Relaxed surfaces of AlFe8 (R-3)

Miller indices refer to the conventional cell with roughly a = 7.0 Å, c = 7.5 Å. A slab's termination, or an adsorbate's site, needn't be the most stable one. Unless it was free, the lattice is the bulk crystal's, which may come from another functional.

A (3-1-24) slab (8 Al and 64 Fe atoms, net moment 168.2 μB), relaxed in r2SCAN with the first 27 atoms held:
72
Lattice="4.7656 0 0 -0.8236 15.4339 0 0 0 25.6258" pbc="T T F"
Fe 0.496 3.53 10.637
Fe 2.644 2.299 10.84
Fe 0.062 1.116 10.902
Fe 1.387 15.318 11.104
Fe 3.558 14.161 11.286
Fe 0.902 12.904 11.432
Al 3.118 11.684 11.598
Fe 0.569 10.464 11.763
Fe 2.678 9.207 11.909
Fe 0.084 8.05 12.091
Fe 2.232 6.819 12.294
Fe 4.416 5.635 12.356
Fe 1.798 4.404 12.558
Fe 3.97 3.247 12.74
Fe 1.314 1.99 12.886
Al 3.53 0.77 13.052
Fe 0.157 14.984 13.217
Fe 2.266 13.727 13.363
Fe -0.327 12.57 13.545
Fe 1.821 11.338 13.748
Fe 4.004 10.155 13.81
Fe 1.387 8.924 14.012
Fe 3.558 7.766 14.194
Fe 0.902 6.509 14.34
Al 3.118 5.289 14.506
Fe 0.569 4.07 14.671
Fe 2.678 2.813 14.817
Fe 1.192 14.84 7.214
Al 3.526 13.622 7.256
Fe 1.034 12.429 7.465
Fe 3.125 11.107 7.606
Fe 0.547 9.973 7.768
Fe 0.082 7.562 8.017
Fe 2.658 8.71 7.981
Fe 2.163 6.28 8.186
Fe 4.366 5.181 8.429
Al 3.94 2.664 8.63
Fe 1.694 3.898 8.576
Fe 1.421 1.384 8.852
Fe 3.551 0.173 8.955
Fe 0.102 14.456 9.221
Fe 2.26 13.235 9.404
Fe -0.329 12.039 9.454
Fe 1.806 10.799 9.645
Fe 3.974 9.641 9.827
Fe 1.312 8.387 9.976
Al 3.518 7.167 10.155
Fe 0.975 5.959 10.302
Fe 3.087 4.689 10.441
Fe 0.088 1.665 15.004
Fe 2.227 0.411 15.212
Fe 3.582 14.668 15.264
Fe 0.978 13.426 15.464
Fe 3.148 12.266 15.662
Fe 0.497 11.003 15.803
Al 2.719 9.79 15.948
Fe 0.163 8.582 16.126
Fe 2.269 7.31 16.262
Fe -0.321 6.169 16.422
Fe 3.985 3.763 16.727
Fe 1.777 4.918 16.682
Fe 1.362 2.505 16.925
Fe 3.543 1.359 17.053
Fe 0.866 0.093 17.185
Fe -0.238 13.041 17.521
Al 2.295 14.301 17.477
Fe 1.874 11.761 17.676
Fe 4.072 10.659 17.919
Fe 3.59 8.183 18.125
Fe 1.393 9.379 18.097
Fe 1.009 6.931 18.266
Fe 3.318 5.763 18.42

A (4-1-32) slab (7 Al and 56 Fe atoms, net moment 149.1 μB), relaxed in r2SCAN:
63
Lattice="4.7656 0 0 1.6473 14.5815 0 0 0 24.6372" pbc="T T F"
Fe 0.495 0.585 7.218
Fe 1.756 2.713 7.312
Fe 3.035 4.837 7.456
Fe 4.408 6.859 7.606
Al 5.656 9.051 7.754
Fe 2.214 11.19 7.912
Fe 3.569 13.231 8.039
Fe 2.957 0.813 8.285
Fe 4.282 2.859 8.352
Fe 0.819 4.92 8.6
Fe 2.113 7.014 8.65
Fe 3.344 9.168 8.788
Fe 4.725 11.215 9.01
Al 6.015 13.439 9.104
Fe 0.852 1.063 9.47
Fe 2.196 3.137 9.637
Fe 3.425 5.275 9.776
Fe 4.746 7.376 9.875
Fe 1.302 9.464 10.153
Fe 2.584 11.592 10.206
Fe 3.825 13.715 10.402
Fe 3.448 1.234 10.648
Al 4.741 3.396 10.837
Fe 1.284 5.558 10.985
Fe 2.625 7.613 11.115
Fe 3.876 9.74 11.265
Fe 5.176 11.86 11.358
Fe 1.69 13.963 11.638
Fe 1.304 1.511 11.856
Fe 2.521 3.653 12.032
Fe 3.859 5.708 12.166
Al 5.177 7.876 12.319
Fe 1.73 10.043 12.472
Fe 3.068 12.098 12.605
Fe 4.285 14.24 12.781
Fe 3.899 1.788 12.999
Fe 5.179 3.891 13.28
Fe 1.713 6.011 13.372
Fe 2.964 8.138 13.522
Fe 4.305 10.193 13.653
Al 5.614 12.355 13.8
Fe 2.141 14.517 13.989
Fe 1.764 2.036 14.235
Fe 3.005 4.159 14.431
Fe 4.288 6.287 14.484
Fe 5.608 8.375 14.762
Fe 2.164 10.476 14.861
Fe 3.393 12.615 15
Fe 3.09 0.106 15.168
Al 4.339 2.312 15.533
Fe 0.864 4.537 15.627
Fe 2.245 6.583 15.849
Fe 3.476 8.738 15.988
Fe 4.77 10.831 16.037
Fe 6.073 12.893 16.285
Fe 0.985 0.357 16.352
Fe 2.02 2.52 16.598
Fe 3.375 4.562 16.725
Al 4.699 6.7 16.883
Fe 1.181 8.892 17.032
Fe 2.554 10.914 17.182
Fe 3.833 13.038 17.325
Fe 3.447 0.585 17.419

A (3-1-24) slab (8 Al and 64 Fe atoms, net moment 168.2 μB), relaxed in r2SCAN with the first 27 atoms held:
72
Lattice="4.7656 0 0 -0.8236 15.4339 0 0 0 25.6058" pbc="T T F"
Fe 0.474 2.99 10.736
Fe 3.056 4.174 10.674
Fe 2.622 1.759 10.938
Fe 0.028 0.602 11.12
Fe 1.314 14.779 11.266
Al 3.53 13.559 11.432
Fe 0.981 12.339 11.598
Fe 3.09 11.082 11.743
Fe 0.496 9.925 11.925
Fe 2.644 8.694 12.128
Fe 0.062 7.51 12.19
Fe 2.21 6.279 12.392
Fe 4.382 5.122 12.574
Fe 1.726 3.865 12.72
Al 3.942 2.645 12.886
Fe 1.392 1.425 13.052
Fe 3.502 0.168 13.197
Fe 0.084 14.444 13.379
Fe -0.349 12.03 13.644
Fe 2.232 13.213 13.582
Fe 1.798 10.798 13.846
Fe 3.97 9.641 14.028
Fe 1.314 8.384 14.174
Al 3.53 7.164 14.34
Fe 0.981 5.945 14.506
Fe 3.09 4.687 14.651
Fe 0.496 3.53 14.833
Al 4.692 0.051 7.164
Fe 1.456 14.414 7.348
Fe 3.495 13.013 7.466
Fe 0.957 11.891 7.584
Fe 3.061 10.595 7.814
Fe 0.488 9.46 7.85
Fe 2.565 8.165 8.019
Fe 0.009 7.073 8.264
Fe 2.106 5.79 8.421
Al 4.34 4.543 8.481
Fe 1.834 3.303 8.715
Fe 3.957 2.023 8.807
Fe 1.384 0.913 8.98
Fe 0.095 13.93 9.297
Fe 2.679 15.111 9.277
Fe 2.209 12.674 9.483
Fe -0.382 11.523 9.657
Fe 1.72 10.268 9.81
Al 3.925 9.051 9.987
Fe 1.381 7.841 10.137
Fe 3.497 6.573 10.279
Fe 0.901 5.41 10.478
Fe 0.061 1.118 15.104
Fe 2.648 2.298 15.054
Fe 1.396 15.308 15.297
Fe 3.567 14.147 15.499
Fe 0.911 12.876 15.636
Al 3.135 11.672 15.783
Fe 0.571 10.449 15.968
Fe 2.677 9.203 16.104
Fe 0.086 8.035 16.293
Fe 2.212 6.803 16.423
Fe 4.37 5.607 16.586
Fe 1.799 4.42 16.776
Fe 3.947 3.227 16.941
Fe 1.305 2.001 17.03
Al 3.54 0.735 17.309
Fe 0.191 14.932 17.351
Fe 2.285 13.644 17.509
Fe -0.274 12.539 17.757
Fe 1.804 11.262 17.921
Fe 3.982 10.097 17.961
Fe 1.363 8.826 18.188
Fe 3.571 7.613 18.254
Fe 1.07 6.394 18.403

A (40-41) slab (7 Al and 56 Fe atoms, net moment 148.7 μB), relaxed in r2SCAN with the first 23 atoms held:
63
Lattice="7.0247 0 0 3.5124 10.2129 0 0 0 24.3768" pbc="T T F"
Fe 8.153 7.718 10.365
Fe 5.82 6.964 10.562
Fe 3.512 6.102 10.707
Fe 8.204 5.277 10.919
Fe 5.846 4.497 10.987
Fe 3.512 3.672 11.199
Fe 1.205 2.81 11.344
Fe 5.896 2.056 11.542
Al 3.512 1.208 11.699
Fe 1.129 0.36 11.855
Fe 9.332 9.819 12.053
Fe 7.025 8.957 12.198
Fe 4.691 8.132 12.41
Fe 9.358 7.352 12.478
Fe 7.025 6.527 12.69
Fe 4.717 5.665 12.835
Fe 2.384 4.911 13.032
Al 7.025 4.063 13.189
Fe 4.641 3.215 13.346
Fe 2.308 2.462 13.543
Fe 7.025 1.6 13.688
Fe 4.691 0.774 13.9
Fe 5.846 10.207 13.969
Fe 6.017 3.658 7.198
Al 3.592 2.866 7.276
Fe 1.125 2.025 7.485
Fe 5.806 1.293 7.607
Fe 3.475 0.369 7.778
Fe 9.328 9.033 8.022
Fe 4.678 9.764 7.975
Fe 4.742 7.282 8.346
Fe 7.049 8.201 8.255
Fe 2.396 6.625 8.603
Al 7.01 5.69 8.655
Fe 4.598 4.814 8.854
Fe 2.245 4.135 9.022
Fe 7.01 3.25 9.256
Fe 2.333 1.656 9.505
Fe 4.693 2.414 9.464
Fe 7.025 0.808 9.711
Fe 8.233 10.163 9.868
Fe 5.893 9.412 10.047
Al 3.518 8.561 10.217
Fe 3.512 9.383 14.198
Fe 8.235 8.514 14.341
Fe 5.893 7.756 14.531
Al 3.506 6.917 14.652
Fe 8.154 6.055 14.838
Fe 5.807 5.297 15.026
Fe 3.512 4.451 15.141
Fe 1.238 3.601 15.425
Fe 5.884 2.855 15.49
Fe 3.537 2.055 15.681
Fe 1.201 1.131 15.845
Fe 5.896 0.427 15.979
Al 7.001 9.766 16.216
Fe 4.613 8.846 16.285
Fe 9.314 8.166 16.537
Fe 7.019 7.236 16.625
Fe 2.309 5.687 16.88
Fe 4.682 6.421 16.864
Fe 6.889 4.833 17.077
Fe 4.494 3.955 17.193

A (20-25) slab (8 Al and 64 Fe atoms, net moment 169.9 μB), relaxed in r2SCAN:
72
Lattice="7.0247 0 0 3.5124 11.3072 0 0 0 24.7238" pbc="T T F"
Fe 8.335 10.674 7.219
Fe 3.606 1.609 7.322
Fe 2.397 3.761 7.434
Fe 8.274 5.995 7.611
Al 7.101 8.317 7.673
Fe 5.913 10.575 7.849
Fe 1.185 1.41 8.027
Fe 7.022 3.615 8.043
Fe 5.986 5.858 8.267
Fe 4.642 8.035 8.419
Fe 3.509 10.222 8.532
Fe 5.82 1.065 8.66
Fe 4.707 3.246 8.854
Al 3.531 5.52 8.926
Fe 9.33 7.71 9.119
Fe 8.211 9.84 9.392
Fe 3.527 0.702 9.465
Fe 2.385 2.868 9.611
Fe 8.175 5.009 9.755
Fe 7.051 7.253 9.928
Fe 5.845 9.42 10.007
Fe 1.208 0.295 10.215
Al 7.021 2.52 10.358
Fe 5.82 4.748 10.452
Fe 4.683 6.946 10.66
Fe 3.502 9.106 10.77
Fe 5.901 0.008 10.944
Fe 4.643 2.14 11.119
Fe 3.513 4.346 11.241
Fe 2.345 6.503 11.337
Fe 8.229 8.674 11.571
Al 7.026 10.9 11.699
Fe 2.307 1.814 11.865
Fe 8.207 3.992 12.048
Fe 7.028 6.162 12.106
Fe 5.889 8.375 12.263
Fe 4.648 10.52 12.46
Fe 7.021 1.425 12.618
Fe 5.842 3.596 12.676
Fe 4.717 5.773 12.859
Al 3.511 7.995 13.025
Fe 9.333 10.22 13.153
Fe 4.68 1.085 13.386
Fe 3.511 3.241 13.483
Fe 2.382 5.448 13.604
Fe 8.148 7.58 13.78
Fe 7.035 9.789 13.954
Fe 2.341 0.642 14.064
Fe 1.204 2.839 14.272
Al 7.028 5.068 14.365
Fe 5.817 7.292 14.509
Fe 4.692 9.475 14.717
Fe 6.999 0.335 14.796
Fe 5.874 2.579 14.968
Fe 4.64 4.719 15.113
Fe 3.498 6.885 15.259
Fe 9.351 9.055 15.331
Fe 8.232 11.185 15.605
Al 3.493 2.068 15.797
Fe 2.318 4.342 15.87
Fe 8.229 6.522 16.064
Fe 7.028 8.673 16.192
Fe 5.895 10.859 16.305
Fe 1.038 1.73 16.457
Fe 7.028 3.973 16.681
Fe 5.84 6.177 16.696
Fe 4.624 8.32 16.875
Fe 5.775 1.592 17.113
Al 3.436 10.578 17.05
Fe 4.628 3.827 17.29
Fe 3.418 5.979 17.402
Fe 9.227 8.221 17.505

A (41-50) slab (8 Al and 64 Fe atoms, net moment 170.1 μB), relaxed in r2SCAN:
72
Lattice="7.5072 0 0 -2.5024 10.7304 0 0 0 24.401" pbc="T T F"
Fe 6.414 2.992 7.198
Fe 1.436 3.106 7.209
Fe 3.927 3.089 7.245
Al 2.477 0.779 7.498
Fe -0.056 0.815 7.63
Fe 5.015 0.771 7.611
Fe -1.592 9.26 7.932
Fe 0.936 9.194 8.034
Fe 3.414 9.221 8.077
Fe 4.125 6.839 8.371
Fe 1.632 6.873 8.428
Fe -0.901 6.995 8.466
Al 0.028 4.635 8.845
Fe 2.55 4.589 8.865
Fe 5.003 4.581 8.863
Fe 0.826 2.265 9.348
Fe 5.828 2.323 9.347
Fe 3.336 2.308 9.394
Fe 1.644 10.722 9.744
Fe 6.64 0.038 9.791
Fe -0.869 10.699 9.797
Fe 0.015 8.429 10.189
Fe 2.507 8.426 10.19
Al 5.015 8.432 10.2
Fe 5.885 6.088 10.61
Fe 3.393 6.168 10.584
Fe 0.893 6.154 10.656
Fe -0.856 3.809 11.133
Fe 1.644 3.817 11.056
Fe 4.147 3.875 11.104
Fe -0.011 1.528 11.577
Fe 2.463 1.514 11.56
Al 4.978 1.518 11.577
Fe 3.358 9.911 11.985
Fe -1.643 9.977 12.034
Fe 0.854 9.987 11.956
Fe 4.151 7.642 12.445
Fe -0.86 7.651 12.367
Fe 1.646 7.717 12.416
Fe 0.011 5.37 12.824
Al 2.53 5.38 12.824
Fe 5.044 5.384 12.841
Fe 3.36 3.023 13.297
Fe 0.856 3.089 13.268
Fe 5.863 3.081 13.345
Fe 6.615 0.744 13.745
Fe 4.114 0.73 13.817
Fe 1.622 0.81 13.791
Al -0.01 9.197 14.201
Fe 2.498 9.202 14.211
Fe 4.99 9.199 14.212
Fe 0.867 6.86 14.61
Fe 5.874 6.929 14.604
Fe 3.361 6.907 14.657
Fe 4.172 4.59 15.007
Fe -0.826 4.633 15.053
Fe 1.679 4.576 15.054
Fe 2.504 2.317 15.538
Fe 4.957 2.309 15.536
Al -0.028 2.263 15.556
Fe -1.601 10.634 15.935
Fe 5.875 0.026 15.973
Fe 3.382 0.059 16.03
Fe 1.59 8.407 16.324
Fe 4.069 8.434 16.367
Fe -0.91 8.368 16.469
Fe 0.056 6.083 16.771
Fe 2.492 6.127 16.79
Al 5.03 6.119 16.903
Fe 3.58 3.809 17.156
Fe 6.071 3.792 17.192
Fe 1.093 3.906 17.203
